Relaxed surfaces of Sc8Se3S4 (C2/m)

Miller indices refer to the conventional cell with roughly a = 10.6 Å, b = 10.6 Å, c = 7.5 Å, beta = 134.9°. A slab's termination, or an adsorbate's site, needn't be the most stable one. Unless it was free, the lattice is the bulk crystal's, which may come from another functional.

A (010) slab (8 S, 16 Sc and 6 Se atoms), relaxed in r2SCAN with the first 15 atoms held:
30
Lattice="7.4751 0 0 -0.0055 7.4662 0 0 0 22.9902" pbc="T T F"
Sc -0.003 3.733 10.001
Sc 3.735 3.733 9.95
S 1.867 1.867 10.098
Se 5.605 1.867 10.098
Se 1.865 5.6 10.098
S 5.602 5.6 10.098
Sc 0 0 10.245
Sc 3.738 0 10.195
S 0 0 12.745
S 3.738 0 12.745
Sc 1.852 1.747 12.745
Sc 5.618 1.727 12.745
Se 3.735 3.733 12.745
Sc 1.852 5.739 12.745
Sc 5.618 5.719 12.745
Se 0 0 7.218
S 3.735 3.733 7.248
S -0.003 3.733 7.359
Sc 5.62 2.008 7.536
Sc 1.85 5.459 7.536
Sc 1.851 1.999 7.63
Sc 5.619 5.467 7.63
Sc -0.003 3.733 14.852
Sc 0 0 15.162
Sc 3.738 0 15.191
Sc 3.735 3.733 15.264
S 1.862 1.884 15.429
S 5.608 5.582 15.429
Se 5.623 1.881 15.688
Se 1.846 5.585 15.688

A (001) slab (8 S, 16 Sc and 6 Se atoms), relaxed in r2SCAN with the first 15 atoms held:
30
Lattice="7.4782 0 0 -0.0205 7.4782 0 0 0 23.0081" pbc="T T F"
Sc 3.663 3.673 10.058
Sc 3.668 0.066 10.166
S 1.862 1.867 10.166
Se 5.601 1.867 10.166
Sc 0.056 3.668 10.166
Se 1.852 5.606 10.166
Sc 0.061 0.061 10.274
Sc 1.792 1.797 12.735
Sc 5.704 1.761 12.808
Se 3.724 3.735 12.808
S 7.464 3.735 12.808
Sc 1.745 5.708 12.808
S 3.714 7.474 12.808
S 7.453 7.474 12.808
Sc 5.657 5.672 12.881
Se 7.454 7.475 7.294
S 3.753 3.763 7.352
S 3.768 0.009 7.456
S -0.001 3.768 7.456
Sc 5.554 1.968 7.639
Sc 1.953 5.559 7.639
Sc 1.93 1.935 7.709
Sc 5.554 5.569 8.013
Sc 7.391 3.827 15.263
Sc 3.807 7.401 15.263
Sc 7.389 7.409 15.26
Sc 3.818 3.829 15.357
S 5.599 5.615 15.51
Se 5.608 1.873 15.754
Se 1.857 5.613 15.754

A (20-1) slab (8 S, 16 Sc and 6 Se atoms), relaxed in r2SCAN with the first 15 atoms held:
30
Lattice="7.481 0 0 -0.0151 7.4809 0 0 0 23.0068" pbc="T T F"
Sc 0.058 0.059 10.084
Sc 3.678 0.075 10.18
S 1.873 1.877 10.18
S 5.614 1.877 10.18
Sc 0.068 3.679 10.18
S 1.866 5.617 10.18
Sc 3.688 3.695 10.276
Sc 1.952 1.955 12.731
Se 0.009 0.009 12.821
Se 3.749 0.009 12.821
Sc 5.511 1.983 12.821
Se 0.001 3.749 12.821
S 3.742 3.749 12.821
Sc 1.972 5.515 12.821
Sc 5.532 5.543 12.91
Se 7.438 3.739 7.286
Se 3.724 7.446 7.286
Se 3.744 3.751 7.394
S 7.444 7.459 7.428
Sc 1.809 1.813 7.736
Sc 5.651 1.78 7.764
Sc 1.769 5.654 7.764
Sc 5.638 5.649 8.084
Sc 3.803 3.811 15.288
Sc 7.388 3.819 15.382
Sc 3.804 7.396 15.382
Sc 7.385 7.4 15.377
S 5.607 1.868 15.59
S 1.857 5.611 15.59
S 5.595 5.606 15.586
